Relaxed structures from a DFT study of PH3 adsorbed on bare Rh(111)

They can include metastable forms and reference structures, such as a clean host or a free molecule. Learned potentials proposed many of the starting structures, and made any amorphous part.

A slab (H3PRh64), relaxed in r2SCAN+rVV10 with the first 32 atoms held:
68
Lattice="10.7142 0 0 -5.3571 9.2788 0 0 0 23" pbc="T T F"
Rh 0 1.546 5
Rh 2.679 1.546 5
Rh 5.357 1.546 5
Rh 8.036 1.546 5
Rh -1.339 3.866 5
Rh 1.339 3.866 5
Rh 4.018 3.866 5
Rh 6.696 3.866 5
Rh -2.679 6.186 5
Rh 0 6.186 5
Rh 2.679 6.186 5
Rh 5.357 6.186 5
Rh -4.018 8.506 5
Rh -1.339 8.506 5
Rh 1.339 8.506 5
Rh 4.018 8.506 5
Rh 1.339 0.773 7.187
Rh 4.018 0.773 7.187
Rh 6.696 0.773 7.187
Rh 9.375 0.773 7.187
Rh 0 3.093 7.187
Rh 2.679 3.093 7.187
Rh 5.357 3.093 7.187
Rh 8.036 3.093 7.187
Rh -1.339 5.413 7.187
Rh 1.339 5.413 7.187
Rh 4.018 5.413 7.187
Rh 6.696 5.413 7.187
Rh -2.679 7.732 7.187
Rh 0 7.732 7.187
Rh 2.679 7.732 7.187
Rh 5.357 7.732 7.187
Rh -1.343 2.334 9.334
Rh 1.34 2.321 9.334
Rh 4.015 2.316 9.342
Rh 6.688 2.324 9.332
Rh -0.011 4.65 9.339
Rh 2.676 4.641 9.331
Rh 5.359 4.643 9.342
Rh -1.349 6.964 9.35
Rh 1.324 6.963 9.339
Rh 4.017 6.957 9.334
Rh -5.346 9.272 9.331
Rh 2.664 9.275 9.334
Rh -2.678 4.652 9.354
Rh -4.008 6.959 9.351
Rh -2.674 9.27 9.35
Rh -0.01 9.272 9.354
Rh -0.012 1.549 11.481
Rh 8.032 1.548 11.477
Rh 2.636 1.58 11.52
Rh 5.377 1.576 11.512
Rh -1.33 3.827 11.49
Rh 6.681 3.834 11.512
Rh 1.341 3.861 11.491
Rh 3.997 3.878 11.49
Rh 2.684 6.186 11.491
Rh 5.306 6.205 11.52
Rh -4.077 8.54 11.491
Rh 1.377 8.517 11.491
Rh 4.01 8.514 11.481
Rh 0.075 6.143 11.569
Rh -2.723 6.166 11.616
Rh -1.345 8.553 11.615
H 4.009 0.823 12.528
H 6.649 5.395 12.528
P -1.285 6.928 13.103
H -1.293 6.933 14.524

A slab (H3PRh64), relaxed in r2SCAN+rVV10 with the first 32 atoms held:
68
Lattice="10.7142 0 0 -5.3571 9.2788 0 0 0 23" pbc="T T F"
Rh 0 1.546 5
Rh 2.679 1.546 5
Rh 5.357 1.546 5
Rh 8.036 1.546 5
Rh -1.339 3.866 5
Rh 1.339 3.866 5
Rh 4.018 3.866 5
Rh 6.696 3.866 5
Rh -2.679 6.186 5
Rh 0 6.186 5
Rh 2.679 6.186 5
Rh 5.357 6.186 5
Rh -4.018 8.506 5
Rh -1.339 8.506 5
Rh 1.339 8.506 5
Rh 4.018 8.506 5
Rh 1.339 0.773 7.187
Rh 4.018 0.773 7.187
Rh 6.696 0.773 7.187
Rh 9.375 0.773 7.187
Rh 0 3.093 7.187
Rh 2.679 3.093 7.187
Rh 5.357 3.093 7.187
Rh 8.036 3.093 7.187
Rh -1.339 5.413 7.187
Rh 1.339 5.413 7.187
Rh 4.018 5.413 7.187
Rh 6.696 5.413 7.187
Rh -2.679 7.732 7.187
Rh 0 7.732 7.187
Rh 2.679 7.732 7.187
Rh 5.357 7.732 7.187
Rh -0.002 0.003 9.334
Rh 2.675 0.002 9.345
Rh 8.029 0.002 9.349
Rh 1.336 2.318 9.335
Rh 4.02 2.313 9.334
Rh 6.687 2.312 9.334
Rh 9.371 2.32 9.336
Rh -0.005 4.644 9.334
Rh 5.351 4.643 9.329
Rh -2.678 4.652 9.334
Rh 2.671 4.65 9.334
Rh -4.013 6.962 9.335
Rh -1.334 6.97 9.346
Rh 1.328 6.969 9.346
Rh 4.005 6.963 9.334
Rh -0.004 9.268 9.352
Rh -0.012 1.572 11.481
Rh 2.658 1.588 11.518
Rh 5.345 1.609 11.49
Rh 8.026 1.584 11.518
Rh -1.351 3.874 11.481
Rh 1.336 3.868 11.483
Rh 4.01 3.873 11.481
Rh 6.696 3.87 11.479
Rh -2.722 6.163 11.492
Rh 2.709 6.158 11.497
Rh 5.35 6.193 11.482
Rh -4.059 8.509 11.516
Rh 4.044 8.498 11.52
Rh 0 6.122 11.582
Rh -1.388 8.536 11.645
Rh 1.368 8.524 11.633
H 2.652 0.016 12.549
H 8.081 0.019 12.531
P -0.013 7.681 13.136
H -0.016 7.692 14.556

A slab (H3PRh64), relaxed in r2SCAN+rVV10 with the first 32 atoms held:
68
Lattice="10.7142 0 0 -5.3571 9.2788 0 0 0 23" pbc="T T F"
Rh 0 1.546 5
Rh 2.679 1.546 5
Rh 5.357 1.546 5
Rh 8.036 1.546 5
Rh -1.339 3.866 5
Rh 1.339 3.866 5
Rh 4.018 3.866 5
Rh 6.696 3.866 5
Rh -2.679 6.186 5
Rh 0 6.186 5
Rh 2.679 6.186 5
Rh 5.357 6.186 5
Rh -4.018 8.506 5
Rh -1.339 8.506 5
Rh 1.339 8.506 5
Rh 4.018 8.506 5
Rh 1.339 0.773 7.187
Rh 4.018 0.773 7.187
Rh 6.696 0.773 7.187
Rh 9.375 0.773 7.187
Rh 0 3.093 7.187
Rh 2.679 3.093 7.187
Rh 5.357 3.093 7.187
Rh 8.036 3.093 7.187
Rh -1.339 5.413 7.187
Rh 1.339 5.413 7.187
Rh 4.018 5.413 7.187
Rh 6.696 5.413 7.187
Rh -2.679 7.732 7.187
Rh 0 7.732 7.187
Rh 2.679 7.732 7.187
Rh 5.357 7.732 7.187
Rh -0.004 0.014 9.334
Rh 2.68 0.002 9.334
Rh 8.028 0.005 9.331
Rh 1.329 2.33 9.339
Rh 4.016 2.321 9.331
Rh 6.699 2.323 9.341
Rh -2.668 4.639 9.35
Rh -0.009 4.644 9.35
Rh 2.664 4.643 9.339
Rh 5.357 4.637 9.334
Rh -4.007 6.952 9.331
Rh -1.334 6.95 9.35
Rh 4.004 6.955 9.334
Rh -0.002 9.275 9.342
Rh -1.338 2.331 9.353
Rh 1.33 6.952 9.353
Rh 0.01 1.507 11.49
Rh 2.682 1.541 11.491
Rh 8.022 1.511 11.512
Rh 5.337 1.558 11.489
Rh 4.025 3.866 11.491
Rh 6.645 3.887 11.519
Rh -2.737 6.22 11.491
Rh 2.717 6.197 11.49
Rh 5.35 6.194 11.481
Rh -4.029 8.508 11.481
Rh -1.383 8.54 11.519
Rh 1.363 8.535 11.512
Rh 4.016 8.507 11.477
Rh -1.384 3.847 11.616
Rh 1.415 3.822 11.569
Rh -0.005 6.234 11.616
H 7.99 3.075 12.525
H -0.007 7.781 12.525
P 0.054 4.608 13.103
H 0.049 4.611 14.524

A slab (H3PRh64), relaxed in r2SCAN+rVV10 with the first 32 atoms held:
68
Lattice="10.7142 0 0 -5.3571 9.2788 0 0 0 23" pbc="T T F"
Rh 0 1.546 5
Rh 2.679 1.546 5
Rh 5.357 1.546 5
Rh 8.036 1.546 5
Rh -1.339 3.866 5
Rh 1.339 3.866 5
Rh 4.018 3.866 5
Rh 6.696 3.866 5
Rh -2.679 6.186 5
Rh 0 6.186 5
Rh 2.679 6.186 5
Rh 5.357 6.186 5
Rh -4.018 8.506 5
Rh -1.339 8.506 5
Rh 1.339 8.506 5
Rh 4.018 8.506 5
Rh 1.339 0.773 7.187
Rh 4.018 0.773 7.187
Rh 6.696 0.773 7.187
Rh 9.375 0.773 7.187
Rh 0 3.093 7.187
Rh 2.679 3.093 7.187
Rh 5.357 3.093 7.187
Rh 8.036 3.093 7.187
Rh -1.339 5.413 7.187
Rh 1.339 5.413 7.187
Rh 4.018 5.413 7.187
Rh 6.696 5.413 7.187
Rh -2.679 7.732 7.187
Rh 0 7.732 7.187
Rh 2.679 7.732 7.187
Rh 5.357 7.732 7.187
Rh 10.71 0.002 9.337
Rh -1.342 2.329 9.338
Rh 1.332 2.329 9.338
Rh 4.013 2.322 9.336
Rh 6.692 2.322 9.335
Rh -2.678 4.644 9.335
Rh 2.669 4.645 9.334
Rh 5.353 4.642 9.336
Rh -0.004 4.651 9.35
Rh -4.015 6.96 9.338
Rh -1.338 6.957 9.349
Rh 1.327 6.957 9.35
Rh 4.007 6.96 9.34
Rh -2.678 9.276 9.338
Rh -0.003 9.276 9.335
Rh 2.67 9.276 9.338
Rh -0.008 1.548 11.491
Rh 8.027 1.55 11.491
Rh 2.67 1.553 11.489
Rh 5.349 1.554 11.489
Rh -1.355 3.859 11.488
Rh 1.34 3.856 11.492
Rh 4.012 3.87 11.489
Rh 6.686 3.869 11.489
Rh -2.705 6.191 11.493
Rh 2.688 6.191 11.489
Rh 5.351 6.19 11.489
Rh -4.03 8.513 11.491
Rh -1.357 8.527 11.49
Rh 1.338 8.523 11.49
Rh 4.013 8.512 11.491
Rh -0.007 6.19 11.643
P -0.028 6.203 13.833
H -0.769 5.212 14.516
H 1.194 6.067 14.53
H -0.528 7.34 14.509

A slab (H3PRh64), relaxed in rev-vdW-DF2 with the first 32 atoms held:
68
Lattice="10.7806 0 0 -5.3903 9.3363 0 0 0 23.1426" pbc="T T F"
Rh 0 1.556 5.031
Rh 2.696 1.556 5.031
Rh 5.39 1.556 5.031
Rh 8.086 1.556 5.031
Rh -1.347 3.89 5.031
Rh 1.347 3.89 5.031
Rh 4.043 3.89 5.031
Rh 6.737 3.89 5.031
Rh -2.696 6.224 5.031
Rh 0 6.224 5.031
Rh 2.696 6.224 5.031
Rh 5.39 6.224 5.031
Rh -4.043 8.559 5.031
Rh -1.347 8.559 5.031
Rh 1.347 8.559 5.031
Rh 4.043 8.559 5.031
Rh 1.347 0.778 7.232
Rh 4.043 0.778 7.232
Rh 6.737 0.778 7.232
Rh 9.433 0.778 7.232
Rh 0 3.112 7.232
Rh 2.696 3.112 7.232
Rh 5.39 3.112 7.232
Rh 8.086 3.112 7.232
Rh -1.347 5.447 7.232
Rh 1.347 5.447 7.232
Rh 4.043 5.447 7.232
Rh 6.738 5.447 7.232
Rh -2.696 7.78 7.232
Rh 0 7.78 7.232
Rh 2.696 7.78 7.232
Rh 5.39 7.78 7.232
Rh 10.776 0.003 9.398
Rh -1.351 2.343 9.399
Rh 1.34 2.343 9.399
Rh 4.037 2.337 9.396
Rh 6.733 2.337 9.396
Rh -2.696 4.673 9.396
Rh -0.005 4.68 9.41
Rh 2.686 4.673 9.395
Rh 5.385 4.671 9.396
Rh -4.041 7.004 9.398
Rh -1.346 7.001 9.41
Rh 1.335 7 9.41
Rh 4.031 7.004 9.399
Rh -2.696 9.334 9.398
Rh -0.004 9.335 9.396
Rh 2.686 9.335 9.399
Rh -0.008 1.558 11.564
Rh 2.687 1.561 11.562
Rh 5.383 1.564 11.562
Rh 8.078 1.56 11.563
Rh -1.363 3.883 11.56
Rh 1.348 3.881 11.562
Rh 4.037 3.894 11.562
Rh 6.728 3.893 11.562
Rh -2.721 6.229 11.563
Rh 2.704 6.228 11.562
Rh 5.383 6.228 11.562
Rh -4.055 8.565 11.564
Rh -1.365 8.578 11.563
Rh 1.346 8.575 11.56
Rh 4.037 8.564 11.564
Rh -0.007 6.228 11.706
P -0.028 6.24 13.923
H -1.095 5.593 14.605
H 1.061 5.648 14.621
H -0.065 7.487 14.605

A slab (H3PRh64), relaxed in vdW-DF2 with the first 32 atoms held:
68
Lattice="11.1738 0 0 -5.5869 9.6768 0 0 0 23.9867" pbc="T T F"
Rh 0 1.612 5.214
Rh 2.794 1.612 5.214
Rh 5.587 1.612 5.214
Rh 8.381 1.612 5.214
Rh -1.396 4.032 5.214
Rh 1.396 4.032 5.214
Rh 4.19 4.032 5.214
Rh 6.983 4.032 5.214
Rh -2.794 6.451 5.214
Rh 0 6.451 5.214
Rh 2.794 6.451 5.214
Rh 5.587 6.451 5.214
Rh -4.19 8.871 5.214
Rh -1.396 8.871 5.214
Rh 1.396 8.871 5.214
Rh 4.19 8.871 5.214
Rh 1.396 0.806 7.495
Rh 4.19 0.806 7.495
Rh 6.983 0.806 7.495
Rh 9.777 0.806 7.495
Rh 0 3.226 7.495
Rh 2.794 3.226 7.495
Rh 5.587 3.226 7.495
Rh 8.381 3.226 7.495
Rh -1.396 5.645 7.495
Rh 1.396 5.645 7.495
Rh 4.19 5.645 7.495
Rh 6.983 5.645 7.495
Rh -2.794 8.064 7.495
Rh 0 8.064 7.495
Rh 2.794 8.064 7.495
Rh 5.587 8.064 7.495
Rh 11.169 0.003 9.735
Rh -1.399 2.429 9.736
Rh 1.388 2.429 9.736
Rh 4.184 2.422 9.733
Rh 6.979 2.422 9.734
Rh -2.793 4.844 9.732
Rh 2.783 4.844 9.731
Rh 5.582 4.843 9.733
Rh -4.187 7.26 9.736
Rh 4.177 7.26 9.736
Rh -2.794 9.673 9.735
Rh -0.004 9.674 9.732
Rh 2.783 9.674 9.736
Rh -0.005 4.857 9.757
Rh -1.39 7.254 9.756
Rh 1.378 7.252 9.757
Rh -0.008 1.615 11.982
Rh 2.785 1.618 11.982
Rh 5.579 1.621 11.981
Rh 8.371 1.618 11.985
Rh -1.414 4.024 11.976
Rh 1.399 4.021 11.98
Rh 4.184 4.035 11.981
Rh 6.972 4.035 11.981
Rh -2.822 6.456 11.98
Rh 2.804 6.455 11.979
Rh 5.579 6.456 11.982
Rh -4.203 8.878 11.983
Rh -1.415 8.893 11.98
Rh 1.395 8.889 11.977
Rh 4.184 8.877 11.982
Rh -0.008 6.456 12.205
P -0.016 6.461 14.476
H -1.093 5.848 15.157
H 1.05 5.839 15.165
H -0.014 7.7 15.157

A slab (H3PRh64), relaxed in RPBE with the first 32 atoms held:
68
Lattice="10.8985 0 0 -5.4492 9.4384 0 0 0 23.3956" pbc="T T F"
Rh 0 1.573 5.086
Rh 2.725 1.573 5.086
Rh 5.449 1.573 5.086
Rh 8.174 1.573 5.086
Rh -1.362 3.933 5.086
Rh 1.362 3.933 5.086
Rh 4.087 3.933 5.086
Rh 6.811 3.933 5.086
Rh -2.725 6.292 5.086
Rh 0 6.292 5.086
Rh 2.725 6.292 5.086
Rh 5.449 6.292 5.086
Rh -4.087 8.652 5.086
Rh -1.362 8.652 5.086
Rh 1.362 8.652 5.086
Rh 4.087 8.652 5.086
Rh 1.362 0.786 7.311
Rh 4.087 0.786 7.311
Rh 6.811 0.786 7.311
Rh 9.536 0.786 7.311
Rh 0 3.146 7.311
Rh 2.725 3.146 7.311
Rh 5.449 3.146 7.311
Rh 8.174 3.146 7.311
Rh -1.362 5.506 7.311
Rh 1.362 5.506 7.311
Rh 4.087 5.506 7.311
Rh 6.811 5.506 7.311
Rh -2.725 7.865 7.311
Rh 0 7.865 7.311
Rh 2.725 7.865 7.311
Rh 5.449 7.865 7.311
Rh 10.893 0.003 9.496
Rh -1.366 2.37 9.498
Rh 1.354 2.37 9.498
Rh 4.08 2.363 9.494
Rh 6.805 2.363 9.494
Rh -2.726 4.724 9.495
Rh -0.006 4.735 9.513
Rh 2.714 4.725 9.493
Rh 5.443 4.723 9.495
Rh -4.085 7.08 9.498
Rh -1.359 7.077 9.514
Rh 1.346 7.076 9.513
Rh 4.074 7.081 9.499
Rh -2.725 9.436 9.497
Rh -0.005 9.437 9.495
Rh 2.714 9.436 9.498
Rh -0.009 1.575 11.684
Rh 2.716 1.579 11.683
Rh 5.44 1.582 11.683
Rh 8.165 1.578 11.685
Rh -1.38 3.926 11.681
Rh 1.363 3.923 11.684
Rh 4.08 3.937 11.683
Rh 6.799 3.936 11.683
Rh -2.753 6.298 11.684
Rh 2.733 6.296 11.684
Rh 5.44 6.297 11.683
Rh -4.101 8.66 11.685
Rh -1.381 8.673 11.685
Rh 1.359 8.67 11.681
Rh 4.081 8.659 11.684
Rh -0.008 6.297 11.879
P -0.02 6.304 14.105
H -1.104 5.702 14.804
H 1.04 5.67 14.813
H -0.004 7.543 14.805

A slab (H3PRh64), relaxed in rev-vdW-DF2 with the first 32 atoms held:
68
Lattice="10.7806 0 0 -5.3903 9.3363 0 0 0 23.1426" pbc="T T F"
Rh 0 1.556 5.031
Rh 2.696 1.556 5.031
Rh 5.39 1.556 5.031
Rh 8.086 1.556 5.031
Rh -1.347 3.89 5.031
Rh 1.347 3.89 5.031
Rh 4.043 3.89 5.031
Rh 6.737 3.89 5.031
Rh -2.696 6.224 5.031
Rh 0 6.224 5.031
Rh 2.696 6.224 5.031
Rh 5.39 6.224 5.031
Rh -4.043 8.559 5.031
Rh -1.347 8.559 5.031
Rh 1.347 8.559 5.031
Rh 4.043 8.559 5.031
Rh 1.347 0.778 7.232
Rh 4.043 0.778 7.232
Rh 6.737 0.778 7.232
Rh 9.433 0.778 7.232
Rh 0 3.112 7.232
Rh 2.696 3.112 7.232
Rh 5.39 3.112 7.232
Rh 8.086 3.112 7.232
Rh -1.347 5.447 7.232
Rh 1.347 5.447 7.232
Rh 4.043 5.447 7.232
Rh 6.738 5.447 7.232
Rh -2.696 7.78 7.232
Rh 0 7.78 7.232
Rh 2.696 7.78 7.232
Rh 5.39 7.78 7.232
Rh -0.004 0.013 9.393
Rh 2.695 0.002 9.394
Rh 8.077 0.005 9.392
Rh -1.347 2.346 9.414
Rh 1.337 2.344 9.4
Rh 4.04 2.336 9.392
Rh 6.738 2.338 9.402
Rh -2.686 4.669 9.411
Rh -0.009 4.673 9.409
Rh 2.681 4.673 9.4
Rh 5.389 4.667 9.394
Rh -4.034 6.997 9.39
Rh -1.344 6.994 9.411
Rh 1.338 6.996 9.415
Rh 4.029 7 9.393
Rh -0.003 9.334 9.402
Rh 0.009 1.517 11.565
Rh 2.698 1.55 11.564
Rh 8.072 1.522 11.585
Rh 5.371 1.567 11.564
Rh 1.423 3.846 11.636
Rh 4.05 3.891 11.565
Rh 6.688 3.91 11.592
Rh 2.733 6.235 11.565
Rh 5.383 6.232 11.556
Rh -2.754 6.258 11.566
Rh -4.054 8.561 11.556
Rh -1.39 8.592 11.592
Rh 1.37 8.587 11.585
Rh 4.04 8.56 11.552
Rh -1.394 3.87 11.68
Rh -0.006 6.274 11.679
H 8.038 3.094 12.607
H -0.008 7.831 12.607
P 0.051 4.639 13.183
H 0.047 4.641 14.616

A slab (H3PRh64), relaxed in vdW-DF2 with the first 32 atoms held:
68
Lattice="11.1738 0 0 -5.5869 9.6768 0 0 0 23.9867" pbc="T T F"
Rh 0 1.612 5.214
Rh 2.794 1.612 5.214
Rh 5.587 1.612 5.214
Rh 8.381 1.612 5.214
Rh -1.396 4.032 5.214
Rh 1.396 4.032 5.214
Rh 4.19 4.032 5.214
Rh 6.983 4.032 5.214
Rh -2.794 6.451 5.214
Rh 0 6.451 5.214
Rh 2.794 6.451 5.214
Rh 5.587 6.451 5.214
Rh -4.19 8.871 5.214
Rh -1.396 8.871 5.214
Rh 1.396 8.871 5.214
Rh 4.19 8.871 5.214
Rh 1.396 0.806 7.495
Rh 4.19 0.806 7.495
Rh 6.983 0.806 7.495
Rh 9.777 0.806 7.495
Rh 0 3.226 7.495
Rh 2.794 3.226 7.495
Rh 5.587 3.226 7.495
Rh 8.381 3.226 7.495
Rh -1.396 5.645 7.495
Rh 1.396 5.645 7.495
Rh 4.19 5.645 7.495
Rh 6.983 5.645 7.495
Rh -2.794 8.064 7.495
Rh 0 8.064 7.495
Rh 2.794 8.064 7.495
Rh 5.587 8.064 7.495
Rh -0.006 0.014 9.728
Rh 2.794 0.002 9.733
Rh 8.369 0.006 9.732
Rh 1.383 2.434 9.74
Rh 4.186 2.422 9.728
Rh 6.984 2.424 9.741
Rh 2.774 4.843 9.74
Rh 5.586 4.837 9.733
Rh -4.181 7.252 9.725
Rh 4.175 7.255 9.728
Rh -0.004 9.674 9.741
Rh -1.396 2.434 9.755
Rh -2.782 4.839 9.752
Rh -0.011 4.845 9.752
Rh -1.391 7.248 9.752
Rh 1.384 7.25 9.756
Rh 0.011 1.564 11.976
Rh 2.796 1.607 11.984
Rh 5.561 1.628 11.979
Rh 8.367 1.57 12.01
Rh 4.196 4.033 11.984
Rh 6.924 4.06 12.02
Rh -2.864 6.492 11.978
Rh 2.841 6.465 11.976
Rh 5.578 6.461 11.971
Rh -4.203 8.873 11.971
Rh -1.451 8.908 12.02
Rh 1.427 8.903 12.01
Rh 4.186 8.873 11.968
Rh -1.45 4.008 12.129
Rh 1.483 3.982 12.091
Rh -0.006 6.509 12.129
H 8.312 3.2 12.995
H -0.012 8.136 12.995
P 0.046 4.812 13.626
H 0.057 4.806 15.053

A slab (H3PRh64), relaxed in RPBE with the first 32 atoms held:
68
Lattice="10.8985 0 0 -5.4492 9.4384 0 0 0 23.3956" pbc="T T F"
Rh 0 1.573 5.086
Rh 2.725 1.573 5.086
Rh 5.449 1.573 5.086
Rh 8.174 1.573 5.086
Rh -1.362 3.933 5.086
Rh 1.362 3.933 5.086
Rh 4.087 3.933 5.086
Rh 6.811 3.933 5.086
Rh -2.725 6.292 5.086
Rh 0 6.292 5.086
Rh 2.725 6.292 5.086
Rh 5.449 6.292 5.086
Rh -4.087 8.652 5.086
Rh -1.362 8.652 5.086
Rh 1.362 8.652 5.086
Rh 4.087 8.652 5.086
Rh 1.362 0.786 7.311
Rh 4.087 0.786 7.311
Rh 6.811 0.786 7.311
Rh 9.536 0.786 7.311
Rh 0 3.146 7.311
Rh 2.725 3.146 7.311
Rh 5.449 3.146 7.311
Rh 8.174 3.146 7.311
Rh -1.362 5.506 7.311
Rh 1.362 5.506 7.311
Rh 4.087 5.506 7.311
Rh 6.811 5.506 7.311
Rh -2.725 7.865 7.311
Rh 0 7.865 7.311
Rh 2.725 7.865 7.311
Rh 5.449 7.865 7.311
Rh -0.005 0.014 9.492
Rh 2.725 0.002 9.493
Rh 8.165 0.005 9.491
Rh -1.361 2.372 9.514
Rh 1.351 2.371 9.499
Rh 4.084 2.361 9.49
Rh 6.812 2.364 9.501
Rh -2.715 4.72 9.51
Rh -0.009 4.724 9.506
Rh 2.709 4.724 9.499
Rh 5.447 4.718 9.493
Rh -4.078 7.073 9.489
Rh -1.358 7.07 9.511
Rh 1.352 7.072 9.514
Rh 4.072 7.076 9.492
Rh -0.003 9.436 9.501
Rh 0.01 1.531 11.685
Rh 8.158 1.54 11.708
Rh 2.727 1.568 11.685
Rh 5.427 1.586 11.684
Rh 4.093 3.933 11.685
Rh 6.762 3.952 11.716
Rh -2.788 6.329 11.685
Rh 2.766 6.304 11.685
Rh 5.442 6.3 11.675
Rh -4.098 8.654 11.675
Rh -1.404 8.685 11.716
Rh 1.383 8.682 11.708
Rh 4.083 8.654 11.67
Rh -1.41 3.912 11.82
Rh 1.437 3.889 11.769
Rh -0.006 6.345 11.82
H 8.124 3.127 12.712
H -0.008 7.918 12.712
P 0.051 4.69 13.311
H 0.059 4.685 14.746
